Relaxed point defects in LiAlO2 (Pna21)

Each is one defect in a periodic cell, named by the atoms that it adds and removes. Nearby atoms may have rearranged, and its site needn't be the most stable one. Unless it was free, the lattice is the bulk crystal's, which may come from another functional.

Mg in place of one Li atom (Al16Li15MgO32, charge -1), loosely relaxed in r2SCAN:
64
Lattice="-5.2588 -6.2591 4.886 5.2588 -6.2591 4.886 -5.2588 6.2591 4.886" pbc="T T T"
O -2.152 2.256 2.09
Li -0.464 -0.779 2.506
O -0.331 -3.788 4.253
O -3.022 0.611 4.257
O -3.208 -2.246 4.433
O -0.581 -0.972 4.434
Li -2.242 2.342 4.75
Li 0.452 -5.455 4.918
Mg -4.906 -5.283 4.945
Li -2.219 -3.881 4.882
Li 3.085 -3.851 4.913
Al -4.941 -2.568 4.863
Al 0.397 -2.342 4.935
Al -2.277 -0.833 4.918
Li -4.855 0.717 4.889
Al -4.848 3.948 4.94
O -2.338 -6.918 6.692
O 2.977 -6.858 6.696
O 0.309 -2.463 6.695
O -2.28 -0.648 6.677
O -2.173 2.207 6.703
O -4.965 3.808 6.692
O 0.527 -5.328 6.897
O -2.091 -4.071 6.89
O -4.739 0.959 6.88
O -7.37 2.201 6.913
O -4.727 -5.397 6.983
Li 2.106 -8.599 7.222
Li -0.397 -7.101 7.235
Al -5.616 -3.745 7.248
Li -3.049 -8.63 7.314
Li -0.433 -0.744 7.254
Al -3.038 0.804 7.324
Al -3.021 -5.478 7.421
Al 2.213 -5.444 7.402
Al -0.407 -3.92 7.38
Li -2.956 -2.326 7.408
Li -5.709 -0.649 7.414
Al -5.683 2.355 7.381
O -4.779 -2.205 7.563
O -0.322 -10.102 8.66
O -0.317 -3.751 9.135
O -8.327 0.661 9.105
O -2.918 0.685 9.099
O -2.879 -5.616 9.16
O -5.658 -3.891 9.165
O -3.178 -8.465 9.329
O -0.51 -7.269 9.323
O -8.436 -2.154 9.32
Al -4.826 -2.295 9.432
O -2.994 -2.223 9.404
O -0.474 -0.813 9.374
O -5.819 -0.747 9.384
Li -4.841 -5.529 9.617
Al -2.178 -7.09 9.828
Li -2.188 -3.9 9.819
Al -7.485 -0.755 9.825
Al -2.205 -0.754 9.833
O -4.921 -2.427 11.281
O -2.289 -6.918 11.585
O -4.716 -5.402 11.57
Al -5.677 -3.909 11.796
Li -3.061 -8.594 12.239
Al -3.079 -5.472 12.194

Mg in place of one Li atom (Al40Li39MgO80, charge +1), relaxed in r2SCAN:
160
Lattice="0 12.5181 0 5.2588 6.2591 -9.7719 -10.5177 6.2591 -4.886" pbc="T T T"
O -2.325 11.868 -12.874
O -4.936 16.304 -12.871
O -2.31 18.123 -12.868
O -4.944 22.563 -12.868
O -4.726 13.461 -12.726
O -2.111 14.726 -12.671
O -4.738 19.704 -12.669
O -2.112 20.991 -12.667
Li -3.064 10.161 -12.206
Li -5.712 11.705 -12.177
Li -0.435 11.746 -12.212
Al -3.028 13.313 -12.164
Al -5.683 14.883 -12.165
Al -0.416 14.859 -12.181
Li -3.055 16.433 -12.212
Li -5.69 18.011 -12.212
Li -0.436 18 -12.218
Al -3.047 19.569 -12.185
Al -5.678 21.113 -12.172
Al -0.422 21.124 -12.184
O -0.321 8.739 -10.426
O -2.971 13.174 -10.419
O 2.296 13.177 -10.423
O -5.564 14.983 -10.422
O -0.333 14.989 -10.423
O -2.949 19.43 -10.428
O 2.335 19.437 -10.425
O -5.576 21.255 -10.417
O -3.151 10.318 -10.22
O 2.1 10.321 -10.223
O -5.774 11.602 -10.219
O -0.531 11.606 -10.221
O -3.144 16.565 -10.223
O 2.103 16.557 -10.224
O -5.775 17.845 -10.221
O -0.515 17.853 -10.221
Li -2.197 8.612 -9.776
Li 3.001 8.641 -9.768
Li 0.427 13.297 -9.766
Li -7.446 14.869 -9.764
Li -2.197 14.87 -9.756
Li 3.05 14.858 -9.768
Li -4.819 19.55 -9.776
Li 0.429 19.557 -9.781
Li -7.446 21.139 -9.777
Al -4.835 10.18 -9.733
Al 0.406 10.187 -9.741
Al -7.464 11.733 -9.733
Al -2.216 11.731 -9.726
Al 3.034 11.74 -9.736
Li -4.828 13.291 -9.74
Al -4.827 16.435 -9.73
Al 0.407 16.427 -9.734
Al -7.463 17.978 -9.743
Al -2.207 17.989 -9.741
Al 3.011 17.971 -9.737
O 2.964 5.606 -7.984
O -4.931 10.047 -7.977
O 0.323 10.046 -7.981
O -7.56 11.867 -7.976
O -2.307 11.867 -7.969
O 2.954 11.868 -7.974
O -4.932 16.299 -7.976
O 0.327 16.299 -7.973
O -7.56 18.116 -7.977
O -2.305 18.121 -7.983
O -4.735 7.18 -7.781
O 0.533 7.182 -7.785
O -7.36 8.471 -7.772
O -2.106 8.468 -7.783
O 3.164 8.461 -7.791
O -4.734 13.44 -7.763
O 0.523 13.44 -7.767
O -7.362 14.724 -7.773
O -2.104 14.725 -7.763
O 3.152 14.725 -7.769
Al -3.042 7.048 -7.301
Al 2.214 7.048 -7.293
Al -5.661 8.601 -7.297
Al -0.417 8.598 -7.304
Li -8.31 10.177 -7.335
Li -3.057 10.164 -7.328
Li 2.191 10.169 -7.332
Li -5.686 11.743 -7.327
Li -0.432 11.743 -7.319
Al -8.306 13.308 -7.295
Al -3.045 13.31 -7.28
Al 2.209 13.309 -7.282
Al -5.673 14.857 -7.288
Al -0.415 14.857 -7.282
Li -8.317 16.413 -7.34
Li -3.056 16.425 -7.329
Li 2.196 16.42 -7.323
Li -5.674 17.997 -7.339
Li -0.434 18.003 -7.336
Al -8.279 19.568 -7.327
O -8.23 6.902 -5.538
O -2.949 6.916 -5.542
O 2.319 6.917 -5.539
O -5.58 8.731 -5.539
O -0.317 8.732 -5.543
O -8.22 13.171 -5.536
O -2.95 13.174 -5.521
O 2.311 13.173 -5.517
O -5.584 14.999 -5.531
O -0.315 14.993 -5.517
O 2.115 4.058 -5.331
O -0.517 5.344 -5.339
O -8.414 10.309 -5.337
O -3.152 10.308 -5.334
O 2.115 10.302 -5.336
O -5.782 11.595 -5.336
O -0.517 11.598 -5.313
O -8.421 16.579 -5.34
O -3.148 16.572 -5.334
O -5.777 17.863 -5.343
Al 0.424 3.932 -4.86
Al -2.208 5.474 -4.857
Mg -10.1 7.034 -4.937
Li -4.811 7.04 -4.891
Li 0.438 7.038 -4.893
Li -7.415 8.647 -4.883
Li -2.194 8.612 -4.897
Al -4.841 10.178 -4.852
Al 0.423 10.172 -4.856
Al -7.467 11.734 -4.853
Al -2.214 11.723 -4.851
Li -10.092 13.298 -4.892
Li -4.829 13.295 -4.884
Li 0.434 13.292 -4.874
Li -7.453 14.864 -4.89
Li -2.201 14.878 -4.895
Al -4.834 16.439 -4.853
Al -10.097 10.221 -4.848
Al -10.098 16.402 -4.849
Al -7.447 17.964 -4.849
O -4.946 3.794 -3.097
O 0.332 3.797 -3.092
O -2.307 5.608 -3.097
O -4.941 10.043 -3.094
O 0.327 10.037 -3.093
O -2.308 11.863 -3.088
O -4.744 7.18 -2.896
O 0.524 7.181 -2.896
O -2.112 8.466 -2.9
O -4.738 13.443 -2.883
O -2.113 14.738 -2.891
O 0.516 13.437 -2.81
Li -0.438 5.498 -2.455
Li -3.072 10.157 -2.454
Li -0.453 11.708 -2.502
Al -0.432 2.372 -2.442
Li -3.079 3.922 -2.45
Al -3.053 7.049 -2.412
Al -0.425 8.592 -2.422
Al -3.05 13.31 -2.417
O -0.317 2.483 -0.653
O -0.339 8.736 -0.659
O -0.534 5.343 -0.457
O -0.518 11.608 -0.433

Mg in place of one Li atom (Al16Li15MgO32, charge +1), relaxed in HSE06:
64
Lattice="-5.2588 -6.2591 4.886 5.2588 -6.2591 4.886 -5.2588 6.2591 4.886" pbc="T T T"
O -2.096 2.203 1.985
Li -0.454 -0.81 2.48
O -0.319 -3.783 4.229
O -2.954 0.656 4.226
O -3.155 -2.21 4.435
O -0.524 -0.915 4.444
Mg -4.837 -5.481 4.831
Li 0.445 -5.475 4.876
Li -2.153 -3.874 4.885
Li 3.006 -3.879 4.891
Al -4.841 -2.3 4.919
Al 0.416 -2.338 4.915
Al -2.219 -0.785 4.913
Li -4.827 0.78 4.88
Li -2.205 2.345 4.876
Al -4.837 3.887 4.917
O -2.319 -6.907 6.667
O 2.963 -6.914 6.67
O -4.938 -2.472 6.669
O 0.323 -2.475 6.672
O -2.307 -0.654 6.671
O -4.94 3.79 6.67
O -4.726 -5.316 6.817
O 0.529 -5.339 6.865
O -2.104 -4.053 6.873
O -4.731 0.924 6.878
O -7.36 2.212 6.879
O -2.11 2.22 6.869
Li -3.073 -8.607 7.327
Li 2.203 -8.61 7.329
Li -0.424 -7.02 7.318
Al -0.41 -3.924 7.349
Li -3.058 -2.353 7.313
Li -5.682 -0.767 7.319
Li -0.456 -0.809 7.272
Al -3.029 -5.463 7.374
Al 2.214 -5.471 7.355
Al -5.682 -3.897 7.374
Al -3.041 0.793 7.35
Al -5.667 2.341 7.358
O -0.318 -10.034 9.115
O -2.978 -5.602 9.126
O -5.572 -3.796 9.124
O -0.331 -3.787 9.109
O -8.224 0.644 9.119
O -2.918 0.659 9.112
O -3.156 -8.465 9.315
O -0.534 -7.171 9.308
O -8.417 -2.199 9.314
O -3.147 -2.217 9.309
O -5.771 -0.921 9.309
O -0.511 -0.907 9.336
Al -2.221 -7.048 9.795
Li -4.839 -5.492 9.796
Li -2.194 -3.906 9.764
Al -4.834 -2.341 9.791
Al -7.445 -0.812 9.804
Al -2.236 -0.804 9.803
O -2.304 -6.916 11.555
O -4.929 -2.461 11.55
O -4.744 -5.339 11.851
Li -3.066 -8.612 12.204
Al -3.021 -5.468 12.218
Al -5.689 -3.886 12.214

Mg in place of one Li atom (Al16Li15MgO32, charge -1), loosely relaxed in HSE06:
64
Lattice="-5.2588 -6.2591 4.886 5.2588 -6.2591 4.886 -5.2588 6.2591 4.886" pbc="T T T"
O -2.149 2.261 2.084
Li -0.467 -0.78 2.507
O -0.333 -3.785 4.253
O -3.018 0.612 4.255
O -3.221 -2.245 4.427
O -0.584 -0.967 4.435
Li -2.229 2.34 4.748
Li 0.45 -5.453 4.918
Mg -4.905 -5.285 4.947
Li -2.222 -3.873 4.885
Li 3.087 -3.846 4.905
Al -4.95 -2.568 4.882
Al 0.393 -2.338 4.933
Al -2.284 -0.836 4.916
Li -4.85 0.715 4.891
Al -4.848 3.947 4.941
O -2.34 -6.916 6.693
O 2.975 -6.857 6.694
O 0.308 -2.461 6.693
O -2.28 -0.65 6.674
O -2.174 2.206 6.704
O -4.969 3.806 6.692
O 0.534 -5.324 6.898
O -2.085 -4.069 6.892
O -4.74 0.956 6.882
O -7.367 2.198 6.912
O -4.722 -5.405 6.984
Li 2.107 -8.6 7.216
Li -0.397 -7.097 7.227
Al -5.61 -3.748 7.238
Li -3.052 -8.63 7.311
Li -0.434 -0.743 7.253
Al -3.039 0.801 7.323
Al -3.018 -5.473 7.422
Al 2.221 -5.439 7.4
Al -0.404 -3.918 7.38
Li -2.964 -2.325 7.414
Li -5.706 -0.658 7.42
Al -5.682 2.352 7.381
O -4.784 -2.215 7.576
O -0.321 -10.097 8.656
O -0.312 -3.752 9.134
O -8.321 0.662 9.106
O -2.917 0.69 9.097
O -2.876 -5.626 9.161
O -5.648 -3.883 9.154
O -3.184 -8.464 9.326
O -0.507 -7.27 9.318
O -8.439 -2.159 9.319
Al -4.826 -2.284 9.435
O -2.991 -2.227 9.412
O -0.482 -0.819 9.376
O -5.828 -0.741 9.393
Li -4.842 -5.522 9.618
Al -2.172 -7.1 9.83
Li -2.186 -3.904 9.817
Al -7.492 -0.759 9.826
Al -2.213 -0.752 9.832
O -4.922 -2.427 11.287
O -2.289 -6.915 11.585
O -4.713 -5.401 11.573
Al -5.679 -3.912 11.791
Li -3.058 -8.594 12.237
Al -3.078 -5.472 12.195

Mg in place of one Li atom (Al16Li15MgO32, atomic moments summing to 0.4 μB), relaxed in HSE06:
64
Lattice="-5.2588 -6.2591 4.886 5.2588 -6.2591 4.886 -5.2588 6.2591 4.886" pbc="T T T"
O -2.105 2.213 1.987
Li -0.453 -0.811 2.474
O -0.323 -3.783 4.234
O -2.959 0.659 4.229
O -3.152 -2.208 4.433
O -0.522 -0.914 4.442
Mg -4.841 -5.483 4.834
Li 0.434 -5.477 4.88
Li -2.158 -3.875 4.887
Li 3.008 -3.884 4.891
Al -4.84 -2.304 4.919
Al 0.418 -2.337 4.913
Al -2.216 -0.782 4.912
Li -4.825 0.779 4.884
Li -2.205 2.344 4.876
Al -4.833 3.89 4.92
O -2.302 -6.909 6.675
O 2.96 -6.921 6.676
O -4.935 -2.463 6.675
O 0.329 -2.474 6.672
O -2.305 -0.656 6.672
O -4.933 3.787 6.677
O -4.73 -5.322 6.832
O 0.531 -5.338 6.867
O -2.099 -4.049 6.874
O -4.731 0.92 6.878
O -7.357 2.215 6.871
O -2.117 2.221 6.865
Li -3.069 -8.604 7.326
Li 2.2 -8.615 7.33
Li -0.418 -7.021 7.321
Li -3.058 -2.354 7.316
Li -5.684 -0.766 7.323
Li -0.454 -0.806 7.269
Al -3.028 -5.463 7.371
Al 2.218 -5.47 7.355
Al -5.685 -3.895 7.371
Al -0.407 -3.922 7.354
Al -3.04 0.791 7.355
Al -5.668 2.338 7.36
O -0.332 -10.028 9.11
O -2.974 -5.6 9.128
O -5.583 -3.796 9.127
O -0.328 -3.792 9.116
O -8.217 0.649 9.113
O -2.943 0.66 9.119
O -3.154 -8.468 9.313
O -0.526 -7.165 9.309
O -8.41 -2.21 9.314
O -3.15 -2.218 9.308
O -5.773 -0.919 9.31
O -0.521 -0.92 9.322
Al -2.216 -7.049 9.792
Li -4.834 -5.488 9.781
Li -2.192 -3.903 9.76
Al -4.837 -2.342 9.791
Al -7.451 -0.811 9.806
Al -2.239 -0.8 9.804
O -2.297 -6.918 11.554
O -4.926 -2.458 11.552
O -4.745 -5.341 11.829
Li -3.066 -8.606 12.205
Al -3.024 -5.467 12.211
Al -5.691 -3.889 12.209
